Relaxed structures: P21212 Pd7Se4(100) on P63mc AlN(11-20)

1 cell of Pd7Se4(100) on 2 of AlN(11-20), with [001] along [1-100]; the film is strained by +1.1% and −3.4% in the plane and +1.5% along its normal. The learned potential PET-MAD placed the film on the substrate, for up to three pairs of terminations. DFT then relaxed up to 6 Å on each side of the interface, with the rest of the substrate held and the rest of the film rigid, and the same atoms of each slab alone.

The interface (48 Al, 48 N, 28 Pd and 16 Se atoms), relaxed in r2SCAN+rVV10:
140
Lattice="0 5.3721 0 -9.9436 0 0 0 0 44.8" pbc="T T F"
N -6.837 0.896 6.514
N -1.865 0.896 6.514
N -9.321 4.478 6.515
N -4.349 4.478 6.515
Al -5.074 0.734 6.685
Al -0.103 0.734 6.685
Al -7.559 4.64 6.682
Al -2.587 4.64 6.682
N -9.352 1.79 8.034
Al -7.456 1.804 7.997
N -4.381 1.79 8.034
Al -2.484 1.804 7.997
N -6.867 3.582 8.033
Al -4.971 3.568 7.996
N -1.895 3.582 8.033
Al 0.001 3.568 7.996
N -6.881 0.905 9.59
Al -4.981 0.891 9.609
N -1.909 0.905 9.59
Al -0.009 0.891 9.609
N -9.366 4.468 9.589
Al -7.466 4.482 9.608
N -4.394 4.468 9.589
Al -2.494 4.482 9.608
N -9.361 1.79 11.142
Al -7.466 1.794 11.144
N -4.389 1.79 11.142
Al -2.494 1.794 11.144
N -6.876 3.582 11.141
Al -4.98 3.579 11.144
N -1.904 3.582 11.141
Al -0.009 3.579 11.144
N -6.878 0.895 12.691
Al -4.98 0.895 12.691
N -1.906 0.895 12.691
Al -0.008 0.895 12.691
N -9.364 4.477 12.691
Al -7.466 4.477 12.691
N -4.392 4.477 12.691
Al -2.494 4.477 12.691
N -9.364 1.791 14.242
Al -7.466 1.791 14.242
N -4.392 1.791 14.242
Al -2.494 1.791 14.242
N -6.878 3.581 14.242
Al -4.98 3.581 14.242
N -1.906 3.581 14.242
Al -0.008 3.581 14.242
N -6.878 0.895 15.792
Al -4.98 0.895 15.792
N -1.906 0.895 15.792
Al -0.008 0.895 15.792
N -9.364 4.477 15.792
Al -7.466 4.477 15.792
N -4.392 4.477 15.792
Al -2.494 4.477 15.792
N -9.364 1.791 17.343
Al -7.466 1.791 17.343
N -4.392 1.791 17.343
Al -2.494 1.791 17.343
N -6.878 3.581 17.343
Al -4.98 3.581 17.343
N -1.906 3.581 17.343
Al -0.008 3.581 17.343
N -6.877 0.896 18.897
Al -4.981 0.89 18.884
N -1.902 0.895 18.896
Al -0.005 0.893 18.891
N -9.366 4.473 18.897
Al -7.468 4.478 18.895
N -4.386 4.474 18.893
Al -2.488 4.475 18.905
N -9.355 1.788 20.436
Al -7.461 1.8 20.447
N -4.391 1.782 20.427
Al -2.495 1.791 20.441
N -6.87 3.591 20.446
Al -4.975 3.571 20.431
Al -0.01 3.573 20.447
N -1.908 3.583 20.473
N -6.862 0.908 22.014
Al -4.972 0.888 21.982
N -1.883 0.885 21.988
Al 0.001 0.882 21.987
N -9.348 4.478 21.988
Al -7.461 4.496 22.008
N -4.378 4.467 21.994
Al -2.481 4.479 22.061
N -4.287 1.834 23.438
N -9.35 1.804 23.48
Al -7.502 1.851 23.513
Al -2.439 1.861 23.473
Al -5.039 3.52 23.488
Al -9.924 3.578 23.535
N -6.878 3.585 23.52
N -1.828 3.604 23.591
Pd -4.275 0.146 24.753
Pd -0.303 0.83 25.17
Pd -8.115 4.405 25.236
Se -6.603 0.981 25.676
Pd -2.123 2.925 25.837
Se -9.585 2.999 26.481
Se -4.33 3.974 26.594
Pd -4.385 1.526 26.985
Pd -6.692 2.987 27.178
Pd -0.822 4.847 27.483
Pd -8.547 1.075 27.67
Se -2.149 1.446 27.866
Se -7.195 4.733 28.843
Pd -3.512 4.958 28.804
Pd -5.764 1.253 29.304
Pd -1.634 3.094 29.582
Se -9.349 2.036 30.041
Se -4.416 3.091 30.149
Pd -9.352 4.85 30.073
Pd -7.172 3.094 30.715
Pd -3.121 1.243 31.014
Se -1.621 4.775 31.363
Pd -5.278 4.971 31.45
Pd -0.254 1.202 32.317
Se -6.612 1.422 32.419
Pd -8.059 4.9 32.752
Pd -2.138 3.06 33.055
Pd -4.38 1.32 33.629
Se -9.444 3.139 33.612
Se -4.388 4.018 33.63
Pd -6.618 3.092 34.247
Pd -0.774 4.965 34.544
Pd -8.578 1.315 34.947
Se -2.264 1.421 34.962
Pd -3.578 4.815 35.842
Se -7.12 4.916 35.821
Pd -5.545 1.272 36.234
Pd -1.576 3.193 36.609
Pd -9.321 4.996 37.071
Se -9.311 2.139 37.202
Pd -7.097 3.086 37.399
Se -4.577 3.17 37.423
Pd -3.06 1.244 37.748
Se -1.476 4.907 38.317

The strained slab of P21212 Pd7Se4(100) alone (28 Pd and 16 Se atoms), relaxed in r2SCAN+rVV10:
44
Lattice="0 5.3721 0 -9.9436 0 0 0 0 26.88" pbc="T T F"
Pd -5.684 4.465 6.679
Se -6.371 1.508 6.985
Pd -0.443 1.192 7.58
Pd -8.079 5.196 7.627
Pd -2.269 3.116 8.041
Se -9.311 3.19 8.333
Pd -4.413 1.225 8.524
Se -4.389 4.048 8.621
Pd -6.71 3.032 8.944
Pd -0.731 4.773 9.548
Se -2.162 1.34 9.731
Pd -8.561 1.245 9.868
Se -7.22 4.719 10.747
Pd -3.569 4.964 10.775
Pd -5.766 1.249 11.097
Pd -1.696 3.052 11.466
Se -9.378 2.122 12.055
Se -4.43 3.043 12.06
Pd -9.345 4.817 12.057
Pd -7.151 3.073 12.639
Pd -3.1 1.221 12.938
Se -1.6 4.753 13.287
Pd -5.256 4.95 13.374
Pd -0.233 1.181 14.241
Se -6.591 1.401 14.343
Pd -8.038 4.878 14.676
Pd -2.117 3.039 14.979
Se -9.423 3.118 15.536
Pd -4.359 1.298 15.553
Se -4.367 3.997 15.554
Pd -6.597 3.071 16.171
Pd -0.753 4.944 16.468
Pd -8.556 1.293 16.871
Se -2.243 1.4 16.886
Se -7.099 4.895 17.745
Pd -3.557 4.794 17.766
Pd -5.524 1.25 18.158
Pd -1.555 3.172 18.533
Pd -9.3 4.974 18.995
Se -9.29 2.117 19.126
Pd -7.076 3.065 19.323
Se -4.556 3.149 19.348
Pd -3.039 1.223 19.672
Se -1.455 4.885 20.241

The interface (48 Al, 48 N, 28 Pd and 16 Se atoms), relaxed in r2SCAN+rVV10:
140
Lattice="0 5.3721 0 -9.9436 0 0 0 0 44.8" pbc="T T F"
N -6.837 0.896 6.573
N -1.865 0.896 6.573
N -9.321 4.478 6.574
N -4.349 4.478 6.574
Al -5.074 0.734 6.744
Al -0.103 0.734 6.744
Al -7.559 4.64 6.741
Al -2.587 4.64 6.741
N -9.352 1.79 8.094
Al -7.456 1.804 8.056
N -4.381 1.79 8.094
Al -2.484 1.804 8.056
N -6.867 3.582 8.092
Al -4.971 3.568 8.055
N -1.895 3.582 8.092
Al 0.001 3.568 8.055
N -6.881 0.905 9.649
N -1.909 0.905 9.649
N -9.366 4.468 9.649
N -4.394 4.468 9.649
Al -4.981 0.891 9.668
Al -0.009 0.891 9.668
Al -7.466 4.482 9.667
Al -2.494 4.482 9.667
N -9.361 1.79 11.202
Al -7.466 1.794 11.204
N -4.389 1.79 11.202
Al -2.494 1.794 11.204
N -6.876 3.582 11.201
Al -4.98 3.579 11.203
N -1.904 3.582 11.201
Al -0.009 3.579 11.203
N -6.878 0.895 12.75
Al -4.98 0.895 12.75
N -1.906 0.895 12.75
Al -0.008 0.895 12.75
N -9.364 4.477 12.75
Al -7.466 4.477 12.75
N -4.392 4.477 12.75
Al -2.494 4.477 12.75
N -9.364 1.791 14.301
Al -7.466 1.791 14.301
N -4.392 1.791 14.301
Al -2.494 1.791 14.301
N -6.878 3.581 14.301
Al -4.98 3.581 14.301
N -1.906 3.581 14.301
Al -0.008 3.581 14.301
N -6.878 0.895 15.852
Al -4.98 0.895 15.852
N -1.906 0.895 15.852
Al -0.008 0.895 15.852
N -9.364 4.477 15.852
Al -7.466 4.477 15.852
N -4.392 4.477 15.852
Al -2.494 4.477 15.852
N -9.364 1.791 17.402
Al -7.466 1.791 17.402
N -4.392 1.791 17.402
Al -2.494 1.791 17.402
N -6.878 3.581 17.402
Al -4.98 3.581 17.402
N -1.906 3.581 17.402
Al -0.008 3.581 17.402
N -1.906 0.896 18.948
Al -0.006 0.893 18.95
Al -2.493 4.48 18.944
N -6.874 0.9 18.965
Al -4.979 0.898 18.963
N -9.359 4.475 18.952
Al -7.464 4.48 18.958
N -4.391 4.478 18.954
N -9.351 1.782 20.495
Al -7.457 1.797 20.521
N -4.399 1.791 20.527
Al -2.499 1.799 20.49
Al -9.943 3.57 20.496
N -6.878 3.593 20.519
Al -4.986 3.583 20.498
N -1.898 3.581 20.479
N -1.885 0.887 22.015
Al -0.001 0.871 22.043
N -4.376 4.494 22.04
Al -2.49 4.491 22.021
N -6.868 0.907 22.103
Al -4.975 0.896 22.113
N -9.345 4.466 22.057
Al -7.458 4.497 22.09
N -9.352 1.786 23.538
Al -2.454 1.794 23.547
Al -4.95 3.529 23.513
Al -0.042 3.516 23.538
N -1.883 3.562 23.494
Al -7.511 1.848 23.596
N -4.292 1.788 23.603
N -6.794 3.561 23.556
Pd -0.624 1.023 25.244
Pd -2.732 4.548 25.168
Pd -4.556 2.394 25.746
Pd -6.688 4.137 25.726
Se -9.175 4.383 25.694
Se -6.845 1.371 25.958
Se -2.143 2.341 26.476
Pd -8.957 2.397 27.084
Pd -3.318 0.479 27.425
Se -4.787 3.954 27.599
Pd -1.024 4.234 27.599
Pd -6.151 0.371 28.41
Se -9.659 0.663 28.709
Pd -8.232 4.152 29.087
Pd -4.262 2.315 29.333
Pd -1.931 0.572 29.899
Se -6.883 2.284 29.857
Se -1.983 3.354 29.852
Pd -9.701 2.343 30.496
Pd -5.658 4.193 30.792
Se -4.162 0.665 31.137
Pd -7.813 0.462 31.228
Pd -2.796 4.24 32.093
Se -9.153 4.019 32.201
Pd -0.66 0.539 32.53
Pd -4.675 2.377 32.833
Se -6.912 1.392 33.416
Se -2.023 2.322 33.414
Pd -6.909 4.103 33.382
Pd -9.168 2.323 34.009
Pd -3.308 0.503 34.354
Se -4.782 4.024 34.708
Pd -1.149 4.178 34.74
Pd -6.07 0.581 35.617
Se -9.683 0.6 35.687
Pd -8.174 4.108 35.857
Pd -4.188 2.371 36.489
Pd -1.956 0.532 36.898
Se -1.929 3.397 36.975
Se -6.949 2.456 37.141
Pd -9.682 2.415 37.315
Pd -5.537 4.39 37.752
Pd -7.869 0.387 37.926
Se -3.965 0.742 38.272

The strained slab of P21212 Pd7Se4(100) alone (28 Pd and 16 Se atoms), relaxed in r2SCAN+rVV10:
44
Lattice="0 5.3721 0 -9.9436 0 0 0 0 26.88" pbc="T T F"
Se -8.921 3.957 6.829
Pd -2.882 4.27 7.199
Pd -0.556 0.313 7.336
Pd -4.755 2.353 7.746
Se -1.903 2.259 8.008
Se -6.906 1.308 8.123
Pd -6.952 4.184 8.241
Pd -9.172 2.32 8.608
Pd -3.231 0.64 9.205
Se -4.693 4.112 9.403
Pd -1.077 4.174 9.49
Pd -6.113 0.528 10.362
Se -9.707 0.698 10.425
Pd -8.261 4.173 10.761
Pd -4.209 2.394 11.105
Pd -1.918 0.614 11.693
Se -6.942 2.388 11.709
Se -1.949 3.33 11.673
Pd -9.669 2.37 12.277
Pd -5.627 4.22 12.573
Se -4.13 0.692 12.919
Pd -7.782 0.489 13.01
Pd -2.765 4.266 13.874
Se -9.122 4.046 13.983
Pd -0.629 0.566 14.311
Pd -4.644 2.404 14.615
Se -6.88 1.419 15.197
Se -1.991 2.349 15.196
Pd -6.878 4.13 15.163
Pd -9.136 2.35 15.79
Pd -3.277 0.529 16.136
Se -4.75 4.051 16.49
Pd -1.118 4.205 16.521
Pd -6.039 0.608 17.398
Se -9.651 0.627 17.469
Pd -8.143 4.135 17.638
Pd -4.156 2.397 18.27
Pd -1.924 0.559 18.68
Se -1.898 3.423 18.756
Se -6.917 2.483 18.923
Pd -9.651 2.442 19.096
Pd -5.505 4.417 19.534
Pd -7.838 0.414 19.707
Se -3.933 0.769 20.053

The interface (48 Al, 48 N, 28 Pd and 16 Se atoms), relaxed in r2SCAN+rVV10:
140
Lattice="0 5.3721 0 -9.9436 0 0 0 0 46.08" pbc="T T F"
N -6.837 0.896 6.98
N -1.865 0.896 6.98
N -9.321 4.478 6.981
N -4.349 4.478 6.981
Al -7.559 4.64 7.148
Al -2.587 4.64 7.148
Al -5.074 0.734 7.152
Al -0.103 0.734 7.152
N -9.352 1.79 8.501
Al -7.456 1.804 8.464
N -4.381 1.79 8.501
Al -2.484 1.804 8.464
N -6.867 3.582 8.499
Al -4.971 3.568 8.463
N -1.895 3.582 8.499
Al 0.001 3.568 8.463
N -6.881 0.905 10.056
Al -4.981 0.891 10.075
N -1.909 0.905 10.056
Al -0.009 0.891 10.075
N -9.366 4.468 10.056
Al -7.466 4.482 10.075
N -4.394 4.468 10.056
Al -2.494 4.482 10.075
N -9.361 1.79 11.609
Al -7.466 1.794 11.611
N -4.389 1.79 11.609
Al -2.494 1.794 11.611
N -6.876 3.582 11.608
Al -4.98 3.579 11.611
N -1.904 3.582 11.608
Al -0.009 3.579 11.611
N -6.878 0.895 13.157
Al -4.98 0.895 13.157
N -1.906 0.895 13.157
Al -0.008 0.895 13.157
N -9.364 4.477 13.157
Al -7.466 4.477 13.157
N -4.392 4.477 13.157
Al -2.494 4.477 13.157
N -9.364 1.791 14.708
Al -7.466 1.791 14.708
N -4.392 1.791 14.708
Al -2.494 1.791 14.708
N -6.878 3.581 14.708
Al -4.98 3.581 14.708
N -1.906 3.581 14.708
Al -0.008 3.581 14.708
N -6.878 0.895 16.259
Al -4.98 0.895 16.259
N -1.906 0.895 16.259
Al -0.008 0.895 16.259
N -9.364 4.477 16.259
Al -7.466 4.477 16.259
N -4.392 4.477 16.259
Al -2.494 4.477 16.259
N -9.364 1.791 17.81
Al -7.466 1.791 17.81
N -4.392 1.791 17.81
Al -2.494 1.791 17.81
N -6.878 3.581 17.81
Al -4.98 3.581 17.81
N -1.906 3.581 17.81
Al -0.008 3.581 17.81
N -6.874 0.9 19.372
Al -4.979 0.897 19.369
N -1.905 0.898 19.355
Al -0.005 0.892 19.358
N -9.358 4.475 19.359
Al -7.463 4.479 19.365
N -4.392 4.478 19.361
Al -2.493 4.481 19.352
N -9.351 1.783 20.907
Al -7.457 1.797 20.925
N -4.397 1.786 20.936
Al -2.494 1.801 20.899
N -6.871 3.591 20.925
Al -4.977 3.581 20.904
N -1.905 3.586 20.883
Al -0.008 3.571 20.902
N -1.89 0.887 22.43
Al -0.01 0.865 22.449
N -6.862 0.906 22.508
Al -4.966 0.883 22.519
N -9.336 4.466 22.454
Al -7.459 4.497 22.488
N -4.376 4.483 22.461
Al -2.477 4.485 22.461
Al -2.44 1.877 23.919
Al -4.978 3.479 23.881
Al -0.072 3.511 23.917
N -1.866 3.586 23.905
N -9.36 1.775 23.956
Al -7.52 1.839 23.994
N -4.276 1.776 24.007
N -6.805 3.551 23.958
Pd -0.524 0.974 25.658
Pd -4.502 2.328 26.142
Pd -6.614 4.144 26.123
Se -9.11 4.357 26.052
Se -6.786 1.359 26.323
Se -2.095 2.382 26.724
Pd -8.83 2.391 27.46
Pd -3.106 0.465 27.665
Se -4.602 3.959 27.929
Pd -0.917 4.237 27.881
Pd -6.014 0.338 28.7
Se -9.531 0.613 29.04
Pd -8.086 4.122 29.438
Pd -4.126 2.273 29.618
Pd -1.79 0.536 30.195
Se -6.718 2.255 30.173
Se -1.843 3.316 30.154
Pd -9.573 2.288 30.833
Pd -5.495 4.171 31.099
Se -3.999 0.642 31.444
Pd -7.651 0.44 31.535
Pd -2.634 4.217 32.4
Se -8.991 3.997 32.508
Pd -0.497 0.517 32.837
Pd -4.513 2.355 33.14
Se -6.767 1.359 33.73
Se -1.821 2.328 33.745
Pd -6.787 4.072 33.734
Pd -9.02 2.29 34.345
Pd -3.137 0.501 34.677
Se -4.617 4.003 35.008
Pd -0.94 4.238 35.032
Pd -5.93 0.542 35.904
Se -9.501 0.606 36.101
Pd -8.022 4.048 36.219
Pd -4.092 2.348 36.805
Se -1.808 3.377 37.196
Pd -1.803 0.553 37.291
Se -6.671 2.493 37.468
Pd -9.616 2.473 37.709
Pd -7.819 0.502 38.159
Pd -5.488 4.535 38.17
Se -3.78 0.83 38.809
Pd -3.121 3.748 39.147

The strained slab of P21212 Pd7Se4(100) alone (28 Pd and 16 Se atoms), relaxed in r2SCAN+rVV10:
44
Lattice="0 5.3721 0 -9.9436 0 0 0 0 26.88" pbc="T T F"
Se -8.847 4.17 6.637
Pd -0.505 0.525 7.15
Pd -4.539 2.374 7.497
Se -1.994 2.469 7.511
Se -6.753 1.424 7.806
Pd -6.772 4.279 7.906
Pd -8.991 2.436 8.325
Pd -2.987 0.57 8.685
Pd -0.991 4.144 9.069
Se -4.529 4.171 9.114
Pd -6.008 0.548 10.032
Se -9.582 0.678 10.011
Pd -8.134 4.171 10.411
Pd -4.056 2.349 10.704
Pd -1.778 0.588 11.282
Se -1.803 3.295 11.275
Se -6.822 2.392 11.367
Pd -9.529 2.308 11.905
Pd -5.473 4.2 12.198
Se -3.977 0.672 12.544
Pd -7.629 0.469 12.634
Pd -2.611 4.247 13.499
Se -8.969 4.027 13.607
Pd -0.475 0.547 13.936
Pd -4.491 2.385 14.24
Se -6.745 1.389 14.83
Se -1.798 2.357 14.845
Pd -6.765 4.102 14.833
Pd -8.998 2.32 15.445
Pd -3.115 0.531 15.776
Se -4.595 4.033 16.108
Pd -0.918 4.268 16.131
Pd -5.908 0.572 17.004
Se -9.478 0.636 17.2
Pd -8 4.078 17.318
Pd -4.07 2.378 17.904
Se -1.786 3.406 18.296
Pd -1.781 0.583 18.39
Se -6.649 2.522 18.567
Pd -9.594 2.503 18.808
Pd -7.797 0.532 19.259
Pd -5.466 4.565 19.269
Se -3.758 0.86 19.908
Pd -3.099 3.778 20.247
